Relaxed structures: GaAs0.3125Sb0.6875/Al0.875Ga0.125As0.4375Sb0.5625 on Al0.875Ga0.125As0.4375Sb0.5625(001)

Each layer is strained to the substrate's lattice, and an alloy is one quasirandom cell.

Bulk GaAs0.3125Sb0.6875, strained in its (001) plane (5 As, 16 Ga and 11 Sb atoms), relaxed in r2SCAN+rVV10:
32
Lattice="8.4033 0 0 0 8.4033 0 0 0 11.9751" pbc="T T T"
Ga 0.001 4.215 0.769
Ga 4.2 4.198 0.797
Ga 0.111 8.387 0.836
Ga 4.084 0.002 0.859
Sb 2.083 4.209 2.319
Sb 6.32 4.218 2.324
As 2.08 8.383 2.331
Sb 6.316 8.391 2.319
Ga 2.014 2.007 3.746
Ga 6.408 2.112 3.849
Ga 2.094 6.382 3.819
Ga 6.305 6.295 3.917
As 0.042 2.1 5.242
Sb 4.178 2.098 5.238
As 0.03 6.308 5.237
As 4.169 6.3 5.237
Ga 0.094 4.212 6.639
Ga 0.011 8.401 6.582
Ga 4.097 4.293 6.709
Ga 4.201 8.304 6.654
As 2.083 4.224 8.141
Sb 6.31 4.221 8.165
Sb 2.089 8.391 8.161
Sb 6.322 8.387 8.156
Ga 2.1 2.205 9.592
Ga 2.086 6.205 9.618
Ga 6.299 2.088 9.706
Ga 6.314 6.318 9.736
Sb 0.035 2.098 11.222
Sb 4.163 2.099 11.224
Sb 0.037 6.306 11.225
Sb 4.162 6.304 11.231

Bulk Al0.875Ga0.125As0.4375Sb0.5625, strained in its (001) plane (14 Al, 7 As, 2 Ga and 9 Sb atoms), relaxed in r2SCAN+rVV10:
32
Lattice="8.4033 0 0 0 8.4033 0 0 0 11.8675" pbc="T T T"
Al 0.029 4.078 0.648
Al 0.116 0.117 0.743
Al 4.185 4.202 0.767
Al 4.071 0.01 0.862
As 2.053 0.048 2.289
Sb 6.334 0.034 2.273
Sb 2.066 4.177 2.293
Sb 6.346 4.167 2.284
Al 1.988 6.414 3.693
Al 2.091 2.011 3.803
Al 6.436 6.31 3.828
Al 6.303 2.091 3.931
As 0.05 2.086 5.223
As 4.144 2.079 5.22
As 0.066 6.32 5.232
Sb 4.159 6.318 5.217
Al 0.105 0.007 6.591
Al 0.118 4.196 6.575
Ga 4.102 0.098 6.698
Al 4.073 4.082 6.675
As 2.063 0.03 8.099
Sb 6.33 0.04 8.091
As 2.06 4.166 8.101
Sb 6.329 4.158 8.093
Ga 2.089 6.304 9.432
Al 1.999 2.096 9.519
Al 6.295 6.315 9.603
Al 6.426 2.083 9.728
As 0.074 2.072 11.088
Sb 4.153 2.079 11.092
Sb 0.051 6.322 11.096
Sb 4.136 6.331 11.093

A superlattice of the two layers (22 Al, 20 As, 26 Ga and 28 Sb atoms), relaxed in r2SCAN:
96
Lattice="8.4033 0 0 0 8.4033 0 0 0 35.7683" pbc="T T T"
Ga 0.029 4.222 0.639
Ga 4.175 4.107 0.735
Ga 0.072 8.385 0.797
Ga 4.115 0.072 0.892
Sb 6.337 4.207 2.23
Sb 6.328 0.003 2.342
Sb 2.067 4.198 2.266
As 2.061 8.397 2.294
Ga 1.987 2.011 3.724
Ga 6.435 2.143 3.831
Ga 2.092 6.378 3.773
Ga 6.304 6.271 3.873
Sb 4.178 2.109 5.198
As 0.029 6.297 5.21
As 4.167 6.292 5.208
As 0.044 2.108 5.25
Ga 0.094 4.219 6.643
Ga 4.201 8.309 6.625
Ga 0.011 8.391 6.574
Ga 4.097 4.29 6.693
As 2.087 4.225 8.14
Sb 6.306 4.222 8.168
Sb 2.094 8.39 8.159
Sb 6.317 8.385 8.152
Ga 2.101 2.213 9.605
Ga 2.091 6.199 9.627
Ga 6.299 2.087 9.716
Ga 6.312 6.32 9.745
Sb 0.035 2.109 11.245
Sb 4.163 2.109 11.248
Sb 0.039 6.295 11.242
Sb 4.164 6.295 11.25
Ga 4.216 4.202 12.822
Ga 8.389 4.218 12.801
Ga 0.127 8.386 12.821
Ga 4.071 8.402 12.843
Sb 2.088 4.214 14.341
As 2.084 8.383 14.339
Sb 6.315 8.387 14.275
Sb 6.317 4.221 14.398
Ga 2.036 2.003 15.766
Ga 6.398 2.051 15.864
Ga 2.091 6.389 15.854
Ga 6.308 6.361 15.948
As 0.045 2.051 17.25
Sb 4.185 2.062 17.3
As 0.028 6.35 17.295
As 4.17 6.368 17.291
Al 0.02 4.182 18.563
Al 0.086 0.018 18.706
Al 4.194 4.327 18.683
Al 4.101 8.305 18.834
As 2.053 0.004 20.228
Sb 2.067 4.206 20.209
Sb 6.346 4.202 20.221
Sb 6.336 8.402 20.267
Al 2.093 2.01 21.712
Al 1.987 6.404 21.673
Al 6.445 6.296 21.83
Al 6.302 2.103 21.86
As 0.056 2.091 23.16
As 4.139 2.084 23.161
As 0.075 6.314 23.224
Sb 4.159 6.31 23.2
Al 0.106 0.019 24.561
Al 4.07 4.072 24.647
Al 0.118 4.184 24.551
Ga 4.101 0.106 24.663
As 2.063 0.036 26.077
Sb 6.33 0.047 26.071
As 2.06 4.159 26.079
Sb 6.327 4.153 26.074
Ga 2.087 6.3 27.417
Al 2.003 2.099 27.507
Al 6.295 6.315 27.588
Al 6.428 2.085 27.721
As 0.079 2.078 29.083
Sb 4.151 2.087 29.088
Sb 0.051 6.315 29.092
Sb 4.133 6.324 29.089
Al 0.03 4.073 30.532
Al 0.125 0.119 30.602
Al 4.056 0.013 30.717
Al 4.179 4.199 30.652
Sb 6.328 0.04 32.103
As 2.052 0.054 32.17
Sb 2.062 4.167 32.198
Sb 6.344 4.156 32.175
Al 1.985 6.423 33.582
Al 2.09 2 33.726
Al 6.436 6.338 33.671
Al 6.3 2.056 33.808
As 4.167 2.039 35.135
As 0.023 2.051 35.131
Sb 4.18 6.344 35.085
As 0.04 6.356 35.089
